Relaxed structures from a DFT study of Ge on Co's site at the basal ⟨a⟩ edge dislocation in Co (P63/mmc)

They can include metastable forms and reference structures, such as a clean host or a free molecule. Learned potentials proposed many of the starting structures, and made any amorphous part.

The defect in the dipole's cell (Co743Ge, net moment 1231.9 μB), relaxed in RPBE with the first 504 atoms held:
744
Lattice="39.1538 0 0 0.0682 24.4975 2.1788 0 0 8.7151" pbc="T T T"
Co 9.427 5.296 0.511
Co 12.111 5.293 0.528
Co 4.012 5.225 0.642
Co 6.728 5.303 0.561
Co 14.832 5.261 0.603
Co 38.115 0.956 0.746
Co 1.569 1.085 0.725
Co 17.309 1.12 0.718
Co 4.181 1.202 0.7
Co 14.694 1.227 0.691
Co 6.795 1.272 0.68
Co 9.428 1.291 0.673
Co 12.07 1.279 0.676
Co 25.227 4.828 0.71
Co 27.77 4.785 0.712
Co 30.311 4.782 0.713
Co 32.853 4.818 0.712
Co 22.678 4.904 0.705
Co 35.397 4.888 0.71
Co 20.113 5.01 0.694
Co 37.952 4.985 0.704
Co 1.378 5.101 0.686
Co 17.511 5.135 0.667
Co 35.516 0.841 0.763
Co 5.88 9.446 0.857
Co 10.704 9.447 0.927
Co 8.297 9.457 0.914
Co 13.114 9.45 0.887
Co 8.098 3.301 1.234
Co 10.758 3.294 1.22
Co 2.815 3.167 1.345
Co 16.056 3.208 1.316
Co 5.452 3.277 1.287
Co 13.414 3.287 1.257
Co 34.178 2.823 1.438
Co 36.756 2.914 1.421
Co 0.197 3.033 1.391
Co 18.688 3.068 1.37
Co 26.546 6.84 1.409
Co 29.05 6.818 1.407
Co 31.555 6.834 1.409
Co 24.046 6.899 1.417
Co 34.058 6.886 1.416
Co 21.556 6.989 1.432
Co 36.555 6.968 1.428
Co 39.034 7.077 1.449
Co 33.972 10.98 1.388
Co 36.426 11.074 1.426
Co 36.335 15.195 1.408
Co 19.091 7.109 1.463
Co 2.326 7.209 1.496
Co 16.668 7.256 1.538
Co 19.27 11.233 1.478
Co 38.873 11.199 1.466
Co 2.159 11.333 1.507
Co 16.831 11.371 1.524
Co 38.774 15.333 1.453
Co 2.073 15.455 1.482
Co 4.541 15.55 1.504
Co 16.923 15.485 1.489
Co 7.018 15.61 1.521
Co 9.498 15.634 1.53
Co 11.977 15.621 1.527
Co 14.454 15.571 1.511
Co 4.726 7.351 1.606
Co 4.603 11.448 1.552
Co 7.053 11.51 1.598
Co 9.497 11.519 1.625
Co 11.937 11.513 1.614
Co 14.385 11.471 1.573
Co 7.105 7.394 1.748
Co 14.284 7.38 1.679
Co 9.499 7.357 1.81
Co 11.901 7.366 1.789
Co 8.084 5.301 2.708
Co 10.768 5.293 2.689
Co 13.466 5.29 2.739
Co 2.685 5.163 2.847
Co 16.184 5.202 2.819
Co 5.364 5.279 2.782
Co 24.104 8.946 2.848
Co 26.58 8.887 2.831
Co 29.059 8.865 2.824
Co 31.539 8.88 2.83
Co 34.017 8.931 2.846
Co 36.408 13.135 2.837
Co 36.815 0.895 2.934
Co 0.264 1.021 2.915
Co 2.875 1.147 2.892
Co 5.487 1.244 2.867
Co 16.001 1.18 2.883
Co 8.109 1.286 2.854
Co 10.75 1.288 2.852
Co 13.384 1.26 2.861
Co 26.499 4.802 2.89
Co 29.041 4.779 2.891
Co 31.582 4.795 2.891
Co 34.124 4.849 2.89
Co 23.953 4.862 2.887
Co 36.673 4.933 2.886
Co 0.084 5.042 2.875
Co 21.398 4.954 2.88
Co 18.818 5.07 2.862
Co 21.639 9.041 2.872
Co 36.488 9.019 2.867
Co 38.945 9.135 2.894
Co 19.189 9.169 2.905
Co 2.234 9.27 2.934
Co 38.848 13.268 2.879
Co 2.138 13.397 2.919
Co 16.854 13.429 2.932
Co 38.682 17.392 2.898
Co 2 17.507 2.923
Co 4.494 17.596 2.936
Co 14.507 17.618 2.94
Co 6.996 17.656 2.944
Co 9.501 17.681 2.947
Co 12.005 17.668 2.946
Co 1.774 21.559 2.94
Co 4.356 21.657 2.92
Co 6.929 21.723 2.91
Co 12.077 21.736 2.91
Co 14.652 21.68 2.919
Co 9.502 21.751 2.907
Co 16.754 9.315 2.956
Co 4.665 9.403 2.997
Co 14.325 9.43 3.032
Co 4.591 13.5 2.958
Co 14.402 13.522 2.971
Co 7.047 13.562 2.987
Co 9.499 13.581 2.998
Co 11.949 13.57 2.994
Co 38.328 21.434 2.974
Co 9.501 9.449 3.107
Co 7.091 9.462 3.068
Co 11.908 9.45 3.091
Co 6.774 3.299 3.437
Co 9.428 3.297 3.399
Co 12.088 3.293 3.412
Co 1.503 3.099 3.549
Co 17.375 3.14 3.523
Co 4.133 3.23 3.496
Co 14.736 3.26 3.465
Co 32.892 2.789 3.622
Co 35.466 2.864 3.609
Co 19.995 3.001 3.57
Co 38.051 2.971 3.586
Co 27.798 6.824 3.586
Co 30.302 6.821 3.586
Co 22.799 6.94 3.602
Co 25.295 6.865 3.591
Co 32.807 6.855 3.591
Co 35.308 6.923 3.6
Co 20.319 7.046 3.622
Co 37.798 7.02 3.615
Co 1.109 7.141 3.646
Co 32.744 10.949 3.552
Co 35.2 11.022 3.585
Co 37.65 11.134 3.625
Co 37.553 15.265 3.612
Co 0.845 15.397 3.647
Co 3.142 19.59 3.646
Co 15.861 19.616 3.647
Co 5.689 19.667 3.643
Co 8.231 19.712 3.642
Co 10.772 19.718 3.642
Co 13.314 19.685 3.644
Co 36.955 23.383 3.635
Co 0.411 23.512 3.613
Co 3.012 23.633 3.595
Co 5.606 23.722 3.579
Co 13.402 23.739 3.573
Co 15.998 23.662 3.589
Co 8.2 23.768 3.565
Co 10.802 23.773 3.561
Co 17.873 7.18 3.671
Co 3.531 7.281 3.721
Co 0.939 11.266 3.665
Co 18.051 11.304 3.68
Co 3.38 11.396 3.708
Co 15.61 11.429 3.727
Co 3.305 15.506 3.672
Co 15.69 15.533 3.68
Co 5.779 15.585 3.692
Co 8.258 15.627 3.706
Co 10.738 15.632 3.709
Co 13.216 15.601 3.699
Co 37.147 19.369 3.677
Co 0.583 19.487 3.654
Co 15.473 7.331 3.782
Co 5.828 11.487 3.755
Co 8.277 11.519 3.794
Co 10.717 11.517 3.803
Co 13.16 11.499 3.775
Co 5.916 7.396 3.861
Co 13.095 7.382 3.925
Co 8.299 7.373 3.97
Co 10.701 7.354 3.988
Co 6.728 5.302 4.919
Co 9.427 5.296 4.868
Co 12.111 5.294 4.886
Co 14.694 1.227 5.049
Co 6.795 1.272 5.037
Co 9.428 1.291 5.031
Co 12.07 1.279 5.034
Co 1.378 5.101 5.043
Co 17.511 5.135 5.024
Co 4.011 5.226 4.999
Co 14.831 5.261 4.96
Co 25.342 8.911 5.017
Co 27.82 8.871 5.004
Co 30.299 8.868 5.004
Co 32.779 8.901 5.016
Co 22.87 8.989 5.038
Co 35.254 8.971 5.035
Co 35.186 13.076 4.993
Co 37.628 13.2 5.037
Co 35.516 0.841 5.121
Co 38.115 0.956 5.104
Co 1.569 1.085 5.083
Co 17.309 1.12 5.075
Co 4.181 1.202 5.058
Co 25.227 4.828 5.067
Co 27.77 4.785 5.07
Co 30.311 4.782 5.07
Co 32.853 4.818 5.07
Co 22.678 4.904 5.063
Co 35.397 4.888 5.068
Co 20.113 5.01 5.052
Co 37.952 4.985 5.061
Co 20.412 9.102 5.065
Co 37.719 9.074 5.058
Co 1.014 9.201 5.09
Co 17.97 9.241 5.106
Co 3.45 9.34 5.14
Co 0.915 13.334 5.078
Co 18.077 13.368 5.088
Co 3.363 13.453 5.117
Co 15.628 13.481 5.131
Co 37.459 17.326 5.054
Co 0.76 17.452 5.092
Co 3.245 17.555 5.109
Co 5.744 17.63 5.119
Co 13.257 17.647 5.123
Co 15.755 17.58 5.113
Co 8.248 17.673 5.125
Co 10.753 17.679 5.126
Co 0.477 21.499 5.134
Co 3.067 21.612 5.108
Co 15.941 21.639 5.106
Co 5.642 21.695 5.093
Co 8.215 21.742 5.087
Co 10.789 21.749 5.087
Co 13.364 21.713 5.092
Co 5.88 9.446 5.214
Co 15.539 9.382 5.171
Co 13.114 9.45 5.245
Co 5.819 13.536 5.153
Co 8.274 13.576 5.174
Co 10.724 13.579 5.176
Co 13.175 13.552 5.164
Co 37.018 21.367 5.176
Co 10.704 9.447 5.285
Co 8.297 9.457 5.272
Co 5.452 3.278 5.645
Co 8.099 3.301 5.591
Co 10.759 3.294 5.577
Co 13.414 3.287 5.615
Co 0.197 3.033 5.748
Co 18.688 3.068 5.727
Co 2.815 3.167 5.703
Co 16.056 3.208 5.674
Co 33.972 10.98 5.746
Co 6.902 23.75 5.75
Co 9.5 23.775 5.739
Co 12.103 23.761 5.744
Co 34.178 2.823 5.795
Co 36.756 2.914 5.778
Co 26.546 6.84 5.767
Co 29.05 6.818 5.765
Co 31.555 6.834 5.767
Co 24.046 6.899 5.774
Co 34.058 6.886 5.774
Co 21.556 6.989 5.789
Co 36.555 6.968 5.786
Co 19.091 7.109 5.82
Co 39.034 7.077 5.806
Co 36.426 11.074 5.784
Co 19.27 11.233 5.835
Co 38.873 11.199 5.823
Co 36.335 15.195 5.766
Co 38.774 15.333 5.81
Co 2.073 15.455 5.839
Co 16.923 15.485 5.847
Co 38.447 19.429 5.842
Co 1.865 19.542 5.828
Co 4.416 19.633 5.823
Co 6.96 19.694 5.821
Co 9.501 19.72 5.82
Co 12.043 19.706 5.822
Co 14.587 19.655 5.824
Co 35.649 23.324 5.827
Co 38.261 23.447 5.803
Co 1.712 23.575 5.783
Co 17.298 23.608 5.777
Co 4.309 23.683 5.766
Co 14.7 23.706 5.76
Co 2.326 7.209 5.854
Co 16.668 7.256 5.895
Co 2.159 11.333 5.865
Co 4.603 11.448 5.91
Co 16.831 11.371 5.882
Co 14.385 11.471 5.93
Co 4.541 15.55 5.861
Co 7.018 15.61 5.879
Co 9.498 15.634 5.888
Co 11.977 15.621 5.884
Co 14.454 15.571 5.869
Co 4.726 7.352 5.964
Co 14.284 7.38 6.036
Co 7.053 11.51 5.956
Co 9.497 11.519 5.982
Co 11.937 11.513 5.972
Co 7.105 7.393 6.106
Co 11.901 7.366 6.147
Co 9.498 7.357 6.167
Co 10.768 5.293 7.047
Co 5.364 5.28 7.14
Co 8.084 5.301 7.065
Co 13.467 5.29 7.097
Co 2.875 1.147 7.249
Co 5.487 1.244 7.225
Co 16.001 1.18 7.24
Co 8.109 1.286 7.211
Co 10.75 1.288 7.21
Co 13.385 1.26 7.218
Co 26.499 4.802 7.247
Co 29.041 4.779 7.249
Co 31.582 4.795 7.249
Co 34.124 4.849 7.248
Co 23.953 4.862 7.244
Co 36.673 4.933 7.244
Co 0.084 5.042 7.233
Co 21.398 4.954 7.237
Co 18.818 5.07 7.22
Co 2.685 5.163 7.205
Co 16.184 5.202 7.176
Co 24.104 8.946 7.205
Co 26.58 8.887 7.188
Co 29.059 8.865 7.181
Co 31.539 8.88 7.188
Co 34.017 8.931 7.204
Co 21.639 9.041 7.229
Co 36.488 9.019 7.225
Co 36.408 13.135 7.194
Co 38.848 13.268 7.237
Co 36.815 0.895 7.292
Co 0.264 1.021 7.273
Co 38.945 9.135 7.252
Co 19.189 9.169 7.262
Co 2.234 9.27 7.291
Co 16.754 9.314 7.314
Co 2.138 13.397 7.276
Co 16.854 13.429 7.289
Co 4.591 13.5 7.315
Co 14.402 13.522 7.328
Co 7.047 13.562 7.345
Co 38.682 17.392 7.256
Co 2 17.507 7.28
Co 4.494 17.596 7.293
Co 14.507 17.618 7.297
Co 6.996 17.656 7.302
Co 9.501 17.681 7.305
Co 12.005 17.668 7.304
Co 38.328 21.434 7.332
Co 1.774 21.558 7.298
Co 4.356 21.658 7.278
Co 6.929 21.723 7.268
Co 12.077 21.736 7.267
Co 14.652 21.68 7.276
Co 9.502 21.751 7.265
Co 4.665 9.403 7.354
Co 14.325 9.43 7.389
Co 7.091 9.461 7.426
Co 11.908 9.45 7.449
Co 9.499 13.581 7.356
Co 11.949 13.57 7.351
Co 9.501 9.449 7.464
Co 6.773 3.299 7.794
Co 9.428 3.296 7.756
Co 12.088 3.293 7.769
Co 14.736 3.26 7.823
Co 19.995 3.001 7.927
Co 38.051 2.971 7.944
Co 1.503 3.099 7.906
Co 17.375 3.14 7.881
Co 4.133 3.23 7.853
Co 27.798 6.824 7.944
Co 30.302 6.821 7.944
Co 25.295 6.865 7.948
Co 32.807 6.855 7.948
Co 32.744 10.949 7.909
Co 35.2 11.022 7.943
Co 5.605 23.722 7.937
Co 13.402 23.739 7.93
Co 15.998 23.662 7.947
Co 8.2 23.768 7.922
Co 10.802 23.773 7.919
Co 32.892 2.789 7.979
Co 35.466 2.864 7.967
Co 22.799 6.94 7.959
Co 35.308 6.923 7.958
Co 20.319 7.046 7.98
Co 37.798 7.02 7.973
Co 1.109 7.141 8.003
Co 17.873 7.18 8.028
Co 37.65 11.134 7.982
Co 0.939 11.266 8.022
Co 18.051 11.304 8.037
Co 37.553 15.265 7.969
Co 0.845 15.397 8.005
Co 3.305 15.506 8.03
Co 15.69 15.532 8.037
Co 5.779 15.585 8.049
Co 37.147 19.368 8.035
Co 0.583 19.487 8.012
Co 3.142 19.59 8.003
Co 15.861 19.616 8.005
Co 5.689 19.667 8
Co 8.231 19.712 7.999
Co 10.772 19.718 8
Co 13.314 19.685 8.001
Co 36.955 23.383 7.993
Co 0.411 23.512 7.971
Co 3.012 23.633 7.953
Co 3.531 7.281 8.078
Co 15.473 7.33 8.139
Co 3.38 11.396 8.066
Co 15.61 11.429 8.085
Co 5.828 11.487 8.112
Co 13.16 11.5 8.132
Co 8.258 15.627 8.063
Co 10.738 15.632 8.067
Co 13.216 15.601 8.056
Co 5.916 7.397 8.218
Co 8.276 11.519 8.152
Co 10.717 11.517 8.16
Co 8.298 7.372 8.327
Co 10.701 7.354 8.346
Co 13.095 7.382 8.282
Co 35.186 13.076 9.35
Co 25.342 8.911 9.374
Co 27.82 8.871 9.362
Co 30.299 8.868 9.361
Co 32.779 8.901 9.373
Co 22.87 8.989 9.395
Co 35.254 8.971 9.392
Co 20.412 9.102 9.423
Co 37.719 9.074 9.416
Co 1.014 9.201 9.448
Co 37.628 13.2 9.395
Co 0.915 13.334 9.435
Co 18.077 13.368 9.446
Co 37.459 17.326 9.411
Co 0.76 17.452 9.449
Co 5.642 21.695 9.45
Co 8.215 21.742 9.444
Co 10.789 21.749 9.444
Co 13.364 21.713 9.449
Co 17.97 9.241 9.464
Co 3.45 9.34 9.498
Co 15.539 9.382 9.529
Co 3.363 13.453 9.475
Co 5.819 13.536 9.511
Co 15.628 13.481 9.489
Co 8.274 13.576 9.531
Co 10.724 13.579 9.534
Co 13.175 13.551 9.521
Co 3.245 17.555 9.466
Co 5.744 17.63 9.477
Co 13.257 17.647 9.48
Co 15.755 17.58 9.471
Co 8.248 17.673 9.482
Co 10.753 17.679 9.484
Co 37.018 21.367 9.533
Co 0.477 21.499 9.492
Co 3.066 21.612 9.465
Co 15.941 21.639 9.463
Co 1.712 23.575 10.14
Co 17.298 23.608 10.134
Co 4.309 23.683 10.124
Co 6.902 23.75 10.108
Co 14.7 23.706 10.117
Co 9.5 23.776 10.097
Co 12.103 23.761 10.102
Co 38.447 19.429 10.2
Co 1.865 19.542 10.185
Co 4.416 19.632 10.18
Co 6.96 19.694 10.178
Co 9.501 19.72 10.178
Co 12.043 19.706 10.179
Co 14.587 19.655 10.181
Co 35.649 23.324 10.184
Co 38.261 23.447 10.16
Co 19.922 0.989 0.74
Co 27.724 0.73 0.791
Co 30.328 0.729 0.792
Co 25.125 0.775 0.776
Co 32.924 0.764 0.779
Co 22.527 0.865 0.759
Co 24.245 15.085 1.344
Co 33.906 15.071 1.341
Co 29.031 2.747 1.447
Co 23.88 2.838 1.431
Co 26.456 2.772 1.443
Co 31.606 2.766 1.446
Co 21.295 2.94 1.408
Co 26.615 10.935 1.365
Co 29.065 10.917 1.357
Co 31.517 10.928 1.364
Co 24.161 10.995 1.393
Co 21.711 11.099 1.434
Co 21.816 15.224 1.414
Co 19.378 15.364 1.459
Co 26.678 17.101 2.598
Co 29.083 17.143 2.553
Co 31.479 17.113 2.587
Co 29.072 12.976 2.732
Co 31.513 12.982 2.749
Co 24.296 17.117 2.72
Co 33.858 17.121 2.713
Co 24.178 13.045 2.795
Co 26.629 12.985 2.752
Co 33.963 13.029 2.791
Co 21.736 13.161 2.841
Co 21.906 17.283 2.844
Co 36.249 17.254 2.838
Co 23.829 0.814 2.947
Co 34.22 0.796 2.95
Co 21.227 0.924 2.929
Co 18.616 1.056 2.908
Co 19.298 13.301 2.887
Co 19.474 17.423 2.901
Co 17 17.534 2.926
Co 17.231 21.589 2.936
Co 26.424 0.746 2.963
Co 29.024 0.725 2.974
Co 31.626 0.741 2.966
Co 22.443 21.334 3.006
Co 35.704 21.3 3.023
Co 19.826 21.467 2.964
Co 27.785 21.235 3.111
Co 30.426 21.207 3.117
Co 33.065 21.208 3.081
Co 25.064 21.255 3.054
Co 27.87 15.041 3.435
Co 30.279 15.044 3.437
Co 27.841 10.923 3.538
Co 30.291 10.919 3.537
Co 25.459 15.048 3.488
Co 32.692 15.041 3.484
Co 25.169 2.8 3.617
Co 27.743 2.755 3.625
Co 30.318 2.752 3.626
Co 22.59 2.884 3.6
Co 22.935 11.043 3.592
Co 25.388 10.96 3.556
Co 20.49 11.164 3.635
Co 23.029 15.147 3.563
Co 35.12 15.126 3.556
Co 20.598 15.296 3.618
Co 21.208 23.415 3.627
Co 18.599 23.547 3.606
Co 18.152 15.428 3.654
Co 34.497 19.245 3.732
Co 23.583 19.254 3.707
Co 21.001 19.399 3.672
Co 18.414 19.518 3.653
Co 26.445 23.224 3.672
Co 29.094 23.209 3.682
Co 31.729 23.223 3.678
Co 23.822 23.292 3.652
Co 34.344 23.275 3.66
Ge 26.382 19.217 3.795
Co 31.764 19.194 3.816
Co 29.168 19.198 3.854
Co 30.296 17.129 4.743
Co 25.493 17.097 4.833
Co 27.907 17.091 4.759
Co 32.676 17.099 4.82
Co 27.851 12.98 4.917
Co 30.291 12.975 4.915
Co 32.738 12.998 4.947
Co 25.404 13.006 4.952
Co 22.957 13.097 4.999
Co 20.518 13.231 5.043
Co 23.109 17.206 4.974
Co 35.051 17.182 4.963
Co 27.722 0.73 5.149
Co 30.327 0.727 5.15
Co 25.126 0.774 5.134
Co 32.924 0.762 5.137
Co 22.528 0.864 5.116
Co 19.923 0.988 5.098
Co 20.696 17.357 5.058
Co 18.24 17.482 5.094
Co 18.526 21.531 5.127
Co 34.386 21.243 5.23
Co 23.766 21.265 5.219
Co 21.135 21.399 5.165
Co 26.426 21.227 5.281
Co 29.091 21.203 5.309
Co 31.743 21.198 5.285
Co 26.667 15.038 5.639
Co 29.077 15.048 5.609
Co 31.486 15.034 5.636
Co 26.615 10.936 5.723
Co 29.066 10.917 5.715
Co 31.517 10.928 5.721
Co 24.249 15.098 5.699
Co 33.906 15.071 5.699
Co 29.031 2.748 5.804
Co 23.881 2.838 5.788
Co 26.456 2.772 5.801
Co 31.605 2.766 5.803
Co 21.295 2.94 5.765
Co 24.161 10.995 5.751
Co 21.711 11.099 5.791
Co 21.816 15.222 5.772
Co 19.377 15.365 5.816
Co 19.702 19.46 5.838
Co 17.135 19.57 5.828
Co 25.138 23.246 5.848
Co 33.038 23.24 5.849
Co 22.52 23.35 5.817
Co 19.903 23.48 5.794
Co 22.307 19.332 5.871
Co 35.834 19.305 5.878
Co 27.764 23.21 5.86
Co 30.409 23.211 5.859
Co 24.981 19.208 5.963
Co 30.435 19.194 6.029
Co 33.136 19.204 5.953
Co 27.792 19.186 6.053
Co 29.094 17.13 6.918
Co 31.486 17.111 6.947
Co 26.688 17.114 6.955
Co 26.63 12.984 7.111
Co 29.071 12.976 7.091
Co 31.513 12.981 7.106
Co 33.963 13.029 7.149
Co 24.305 17.126 7.085
Co 33.861 17.119 7.072
Co 24.18 13.048 7.153
Co 21.736 13.16 7.2
Co 19.298 13.301 7.245
Co 21.912 17.284 7.203
Co 36.25 17.254 7.196
Co 26.424 0.746 7.323
Co 29.025 0.723 7.33
Co 31.627 0.74 7.322
Co 23.827 0.814 7.304
Co 34.22 0.797 7.307
Co 21.226 0.924 7.285
Co 18.616 1.056 7.265
Co 19.474 17.422 7.258
Co 17 17.534 7.284
Co 19.827 21.467 7.322
Co 17.231 21.588 7.293
Co 25.097 21.222 7.434
Co 33.067 21.208 7.437
Co 22.452 21.326 7.367
Co 35.704 21.3 7.38
Co 27.746 21.205 7.483
Co 30.413 21.199 7.482
Co 25.461 15.05 7.847
Co 27.874 15.043 7.797
Co 30.281 15.041 7.796
Co 32.694 15.04 7.843
Co 27.841 10.923 7.896
Co 30.291 10.918 7.895
Co 22.935 11.042 7.949
Co 25.388 10.96 7.913
Co 23.031 15.149 7.92
Co 35.121 15.126 7.914
Co 25.169 2.8 7.974
Co 27.744 2.754 7.982
Co 30.319 2.752 7.983
Co 22.589 2.885 7.957
Co 20.49 11.164 7.992
Co 20.599 15.295 7.975
Co 18.153 15.427 8.011
Co 20.999 19.398 8.027
Co 18.416 19.517 8.011
Co 26.446 23.226 8.038
Co 29.086 23.21 8.036
Co 31.726 23.219 8.033
Co 23.826 23.296 8.009
Co 34.344 23.275 8.018
Co 21.21 23.413 7.982
Co 18.599 23.546 7.963
Co 34.495 19.245 8.09
Co 23.658 19.265 8.076
Co 26.377 19.202 8.164
Co 29.062 19.201 8.206
Co 31.776 19.196 8.171
Co 27.878 17.133 9.097
Co 30.282 17.135 9.096
Co 25.496 17.106 9.186
Co 32.669 17.1 9.178
Co 25.405 13.009 9.31
Co 27.851 12.981 9.276
Co 30.291 12.976 9.273
Co 32.737 12.998 9.305
Co 23.111 17.211 9.327
Co 35.049 17.182 9.321
Co 22.956 13.096 9.355
Co 20.517 13.231 9.401
Co 20.697 17.356 9.414
Co 18.24 17.482 9.452
Co 21.13 21.402 9.519
Co 18.525 21.531 9.484
Co 26.421 21.2 9.643
Co 31.749 21.201 9.64
Co 34.386 21.243 9.587
Co 23.758 21.269 9.569
Co 29.099 21.208 9.659
Co 29.078 15.049 9.968
Co 31.485 15.037 9.993
Co 26.669 15.053 9.998
Co 22.296 19.335 10.217
Co 35.833 19.305 10.235
Co 19.701 19.46 10.196
Co 17.135 19.57 10.185
Co 25.129 23.249 10.2
Co 27.77 23.208 10.215
Co 30.412 23.213 10.215
Co 33.038 23.241 10.207
Co 22.514 23.352 10.174
Co 19.902 23.481 10.152
Co 24.948 19.21 10.264
Co 27.78 19.208 10.349
Co 33.135 19.205 10.311
Co 30.435 19.203 10.364
